Relaxed crystal structures

LiBiO2(OH)2 (C2/m), relaxed in r2SCAN+D4:
{"group": "C2/m", "cell": {"a": 9.488, "b": 3.204, "c": 5.471, "beta": 93.02}, "sites": [["Bi", "2a", 0, 0, 0], ["Li", "2d", 0, 0.5, 0.5], ["O", "4i", 0.6161, 0, 0.165], ["O", "4i", 0.1099, 0, 0.6759], ["H", "4i", 0.2118, 0, 0.7226]]}

LiBiO2(OH)2 (P1), relaxed in r2SCAN+D4:
{"group": "P1", "cell": {"a": 5.288, "b": 5.202, "c": 6.444, "alpha": 98.28, "beta": 81.58, "gamma": 74.54}, "sites": [["Bi", "1a", 0.9635, 0.0365, 0.146], ["Bi", "1a", 0.5355, 0.9625, 0.8541], ["Li", "1a", 0.4517, 0.5361, 0.1662], ["Li", "1a", 0.0378, 0.4558, 0.8377], ["O", "1a", 0.1436, 0.8368, 0.3729], ["O", "1a", 0.6585, 0.3331, 0.3699], ["O", "1a", 0.2724, 0.7356, 0.9117], ["O", "1a", 0.7704, 0.2197, 0.9104], ["O", "1a", 0.227, 0.2641, 0.0882], ["O", "1a", 0.7279, 0.7808, 0.0914], ["O", "1a", 0.3396, 0.1512, 0.6296], ["O", "1a", 0.831, 0.6505, 0.6324], ["H", "1a", 0.2133, 0.9607, 0.4661], ["H", "1a", 0.7317, 0.4504, 0.4666], ["H", "1a", 0.4636, 0.2173, 0.5336], ["H", "1a", 0.9445, 0.7297, 0.538]]}

BiScO2(OH)2 (Cm), relaxed in r2SCAN+D4:
{"group": "Cm", "cell": {"a": 9.733, "b": 3.39, "c": 6.031, "beta": 102.09}, "sites": [["Bi", "2a", 0.984, 0, 0.995], ["Sc", "2a", 0.4742, 0, 0.4879], ["O", "2a", 0.608, 0, 0.2551], ["O", "2a", 0.0964, 0, 0.6683], ["O", "2a", 0.3786, 0, 0.7684], ["O", "2a", 0.8787, 0, 0.3074], ["H", "2a", 0.7138, 0, 0.2772], ["H", "2a", 0.2005, 0, 0.7009]]}

Li2Bi2GaO5(OH)5 (P1), relaxed in r2SCAN+D4:
{"group": "P1", "cell": {"a": 8.332, "b": 5.433, "c": 5.002, "alpha": 82.43, "beta": 104.6, "gamma": 70.93}, "sites": [["Li", "1a", 0, 0, 0], ["Bi", "1a", 0.2019, 0.4022, -0.0028], ["Li", "1a", 0.3921, 0.7982, -0.0064], ["Ga", "1a", 0.5931, 0.2002, 0.9822], ["Bi", "1a", 0.788, 0.6007, 0.9805], ["O", "1a", 0.0406, 0.3028, 0.2261], ["O", "1a", 0.2409, 0.6852, 0.2266], ["O", "1a", 0.4537, 0.0807, 0.2282], ["O", "1a", 0.644, 0.4557, 0.225], ["O", "1a", 0.8277, 0.8946, 0.2166], ["O", "1a", 0.9506, 0.7101, 0.7614], ["O", "1a", 0.1545, 0.109, 0.7863], ["O", "1a", 0.3628, 0.4853, 0.7806], ["O", "1a", 0.559, 0.9313, 0.7783], ["O", "1a", 0.7322, 0.3222, 0.7727], ["H", "1a", 0.2868, 0.6074, 0.4358], ["H", "1a", 0.4947, 0.0284, 0.4429], ["H", "1a", 0.6846, 0.4011, 0.4405], ["H", "1a", 0.8728, 0.8302, 0.4292], ["H", "1a", 0.1134, 0.1807, 0.5782]]}

LiBiO2(OH)2 (Pm), relaxed in r2SCAN+D4:
{"group": "Pm", "cell": {"a": 5.187, "b": 3.34, "c": 5.35, "beta": 116.1}, "sites": [["Bi", "1a", 0, 0, 0], ["Li", "1b", 0.0038, 0.5, 0.507], ["O", "1b", 0.2528, 0.5, 0.9407], ["O", "1a", 0.2485, 0, 0.4219], ["O", "1b", 0.7908, 0.5, 0.0795], ["O", "1a", 0.7951, 0, 0.5883], ["H", "1b", 0.4688, 0.5, 0.0075], ["H", "1a", 0.4641, 0, 0.4775]]}

LiBiO2(OH)2 (C2/c), relaxed in r2SCAN+D4:
{"group": "C2/c", "cell": {"a": 10.021, "b": 6.361, "c": 5.528, "beta": 106.75}, "sites": [["Bi", "4e", 0, 0.8695, 0.25], ["Li", "4e", 0, 0.3836, 0.25], ["O", "8f", 0.113, 0.8836, 0.6344], ["O", "8f", 0.1109, 0.376, 0.6458], ["H", "8f", 0.2124, 0.3688, 0.7287]]}

BiCdO2Cl (P4mm), relaxed in r2SCAN+D4:
{"group": "P4mm", "cell": {"a": 3.963, "c": 6.402}, "sites": [["Bi", "1a", 0, 0, 0], ["O", "2c", 0.5, 0, 0.1664], ["Cd", "1b", 0.5, 0.5, 0.3304], ["Cl", "1b", 0.5, 0.5, 0.7158]]}

BiSc2O3F3 (P31m), relaxed in r2SCAN+rVV10:
{"group": "P31m", "cell": {"a": 5.443, "c": 4.94}, "sites": [["Sc", "2b", "1/3", "2/3", 0], ["Bi", "1a", 0, 0, 0.4236], ["O", "3c", 0.3279, 0, 0.1823], ["F", "3c", 0.5913, 0, 0.7373]]}

BiGa2O3F3 (P31m), relaxed in r2SCAN+rVV10:
{"group": "P31m", "cell": {"a": 5.129, "c": 5.047}, "sites": [["Ga", "2b", "1/3", "2/3", 0], ["Bi", "1a", 0, 0, 0.4143], ["O", "3c", 0.3447, 0, 0.1728], ["F", "3c", 0.5952, 0, 0.7504]]}

BiRh2O3F3 (P31m), relaxed in r2SCAN+rVV10:
{"group": "P31m", "cell": {"a": 5.221, "c": 5.117}, "sites": [["Rh", "2b", "1/3", "2/3", 0], ["Bi", "1a", 0, 0, 0.4069], ["O", "3c", 0.3775, 0, 0.2112], ["F", "3c", 0.6725, 0, 0.778]]}

BiSc2O3Cl3 (P31m), relaxed in r2SCAN+rVV10:
{"group": "P31m", "cell": {"a": 5.821, "c": 5.567}, "sites": [["Sc", "2b", "1/3", "2/3", 0], ["Bi", "1a", 0, 0, 0.3046], ["O", "3c", 0.3539, 0, 0.139], ["Cl", "3c", 0.6542, 0, 0.6856]]}

BiAl2O3F3 (P31m), relaxed in r2SCAN+rVV10:
{"group": "P31m", "cell": {"a": 4.943, "c": 5.221}, "sites": [["Al", "2b", "1/3", "2/3", 0], ["Bi", "1a", 0, 0, 0.4], ["O", "3c", 0.3535, 0, 0.1708], ["F", "3c", 0.5984, 0, 0.7798]]}

BiAl2O3F3 (P63cm), relaxed in r2SCAN+D4:
{"group": "P6_3cm", "cell": {"a": 4.934, "c": 10.592}, "sites": [["Al", "4b", "1/3", "2/3", 0], ["Bi", "2a", 0, 0, 0.1974], ["O", "6c", 0.3535, 0, 0.0849], ["F", "6c", 0.6002, 0, 0.8922]]}

BiAl2O3F3 (P31m), relaxed in r2SCAN+D4:
{"group": "P31m", "cell": {"a": 4.943, "c": 5.252}, "sites": [["Al", "2b", "1/3", "2/3", 0], ["Bi", "1a", 0, 0, 0.3973], ["O", "3c", 0.3537, 0, 0.1703], ["F", "3c", 0.5991, 0, 0.7818]]}

BiAl2O3F3 (Pnma), relaxed in r2SCAN+D4:
{"group": "Pnma", "cell": {"a": 10.745, "b": 7.21, "c": 5.31}, "sites": [["Bi", "4c", 0.4356, 0.25, 0.0637], ["Al", "8d", 0.3712, 0.4928, 0.521], ["F", "8d", 0.2623, 0.4666, 0.7955], ["O", "8d", 0.5079, 0.4879, 0.7365], ["F", "4c", 0.644, 0.25, 0.4268], ["O", "4c", 0.3573, 0.25, 0.4515]]}
